Relaxed crystal structures

Sr2ZnO3 (C2/c), relaxed in HSE06:
{"group": "C2/c", "cell": {"a": 5.685, "b": 10.854, "c": 11.855, "beta": 93.74}, "sites": [["Sr", "8f", 0.2266, 0.1049, 0.4253], ["Sr", "8f", 0.2335, 0.209, 0.8484], ["Zn", "8f", 0.2228, 0.4959, 0.3383], ["O", "4e", 0, 0.606, 0.25], ["O", "4e", 0, 0.9857, 0.25], ["O", "8f", 0.1679, 0.3216, 0.3704], ["O", "8f", 0.2135, 0.1002, 0.028]]}

Li2HfO3 (C2/c), relaxed in HSE06:
{"group": "C2/c", "cell": {"a": 5.405, "b": 8.95, "c": 5.388, "beta": 112.98}, "sites": [["Hf", "4e", 0, 0.0909, 0.25], ["Li", "4e", 0, 0.4253, 0.25], ["Li", "4e", 0, 0.7393, 0.25], ["O", "4d", 0.25, 0.25, 0.5], ["O", "8f", 0.2717, 0.5754, 0.4832]]}

Cs2TiO3 (Cmcm), relaxed in HSE06:
{"group": "Cmcm", "cell": {"a": 12.815, "b": 7.177, "c": 6.156}, "sites": [["Cs", "8g", 0.155, 0.3056, 0.25], ["Ti", "4c", 0, 0.8483, 0.25], ["O", "4a", 0, 0, 0], ["O", "8g", 0.1138, 0.7115, 0.25]]}

Rb2SiO3 (Cmcm), relaxed in HSE06:
{"group": "Cmcm", "cell": {"a": 12.164, "b": 6.712, "c": 5.47}, "sites": [["Rb", "8g", 0.1554, 0.3119, 0.25], ["Si", "4c", 0, 0.8532, 0.25], ["O", "4a", 0, 0, 0], ["O", "8g", 0.1127, 0.73, 0.25]]}

Cs2GeO3 (Cmcm), relaxed in HSE06:
{"group": "Cmcm", "cell": {"a": 13.149, "b": 7.013, "c": 5.886}, "sites": [["Cs", "8g", 0.1556, 0.3025, 0.25], ["Ge", "4c", 0, 0.8477, 0.25], ["O", "4a", 0, 0, 0], ["O", "8g", 0.1133, 0.7251, 0.25]]}

K2GeO3 (Cmc21), relaxed in HSE06:
{"group": "Cmc2_1", "cell": {"a": 11.928, "b": 6.854, "c": 5.36}, "sites": [["K", "8b", 0.162, 0.3362, 0.045], ["Ge", "4a", 0, 0.1497, 0.5781], ["O", "8b", 0.1235, 0.2757, 0.5347], ["O", "4a", 0, 0.0752, 0.905]]}

K2SiO3 (Cmcm), relaxed in HSE06:
{"group": "Cmcm", "cell": {"a": 11.59, "b": 6.487, "c": 5.351}, "sites": [["K", "8g", 0.1559, 0.3108, 0.25], ["Si", "4c", 0, 0.8449, 0.25], ["O", "4a", 0, 0, 0], ["O", "8g", 0.1182, 0.7175, 0.25]]}

Rb2SiO3 (Cmce), relaxed in HSE06:
{"group": "Cmce", "cell": {"a": 5.386, "b": 12.207, "c": 13.832}, "sites": [["Rb", "8f", 0, 0.0265, 0.1521], ["Rb", "8f", 0, 0.1496, 0.5613], ["Si", "8f", 0, 0.2192, 0.3199], ["O", "8e", 0.25, 0.2422, 0.25], ["O", "8f", 0, 0.0929, 0.3533], ["O", "8f", 0, 0.1925, 0.9052]]}

Rb2TiO3 (Cmcm), relaxed in r2SCAN:
{"group": "Cmcm", "cell": {"a": 10.479, "b": 7.287, "c": 5.483}, "sites": [["Rb", "8g", 0.1618, 0.3504, 0.25], ["Ti", "4c", 0, 0.919, 0.25], ["O", "8e", 0.1204, 0, 0], ["O", "4c", 0, 0.6766, 0.25]]}

Cs2TiO3 (Cmcm), relaxed in r2SCAN:
{"group": "Cmcm", "cell": {"a": 11.126, "b": 7.691, "c": 5.552}, "sites": [["Cs", "8g", 0.1623, 0.3448, 0.25], ["Ti", "4c", 0, 0.924, 0.25], ["O", "8e", 0.1131, 0, 0], ["O", "4c", 0, 0.6939, 0.25]]}

Cs2SnO3 (Cmcm), relaxed in HSE06:
{"group": "Cmcm", "cell": {"a": 11.315, "b": 7.82, "c": 5.827}, "sites": [["Cs", "8g", 0.1612, 0.3545, 0.25], ["Sn", "4c", 0, 0.9179, 0.25], ["O", "8e", 0.1169, 0, 0], ["O", "4c", 0, 0.6699, 0.25]]}

Ba2PdO3 (Immm), relaxed in r2SCAN:
{"group": "Immm", "cell": {"a": 3.847, "b": 4.102, "c": 13.313}, "sites": [["Ba", "4i", 0, 0, 0.3546], ["Pd", "2a", 0, 0, 0], ["O", "4i", 0, 0, 0.1546], ["O", "2d", 0.5, 0, 0.5]]}

Cs2ZrO3 (Cmcm), relaxed in HSE06:
{"group": "Cmcm", "cell": {"a": 11.37, "b": 7.749, "c": 5.951}, "sites": [["Cs", "8g", 0.163, 0.3548, 0.25], ["Zr", "4c", 0, 0.9172, 0.25], ["O", "8e", 0.1167, 0, 0], ["O", "4c", 0, 0.6712, 0.25]]}

Cs2HfO3 (Cmce), relaxed in HSE06:
{"group": "Cmce", "cell": {"a": 6.471, "b": 12.944, "c": 14.463}, "sites": [["Cs", "8f", 0, 0.0609, 0.1262], ["Cs", "8f", 0, 0.1261, 0.5749], ["Hf", "8f", 0, 0.243, 0.329], ["O", "8e", 0.25, 0.2654, 0.25], ["O", "8f", 0, 0.1038, 0.372], ["O", "8f", 0, 0.1624, 0.9303]]}

Cs2HfO3 (P63/mcm), relaxed in HSE06:
{"group": "P6_3/mcm", "cell": {"a": 6.112, "c": 13.881}, "sites": [["Cs", "2b", 0, 0, 0], ["Cs", "6g", 0.6771, 0, 0.25], ["Hf", "4d", "1/3", "2/3", 0], ["O", "12k", 0.4352, 0, 0.0855]]}
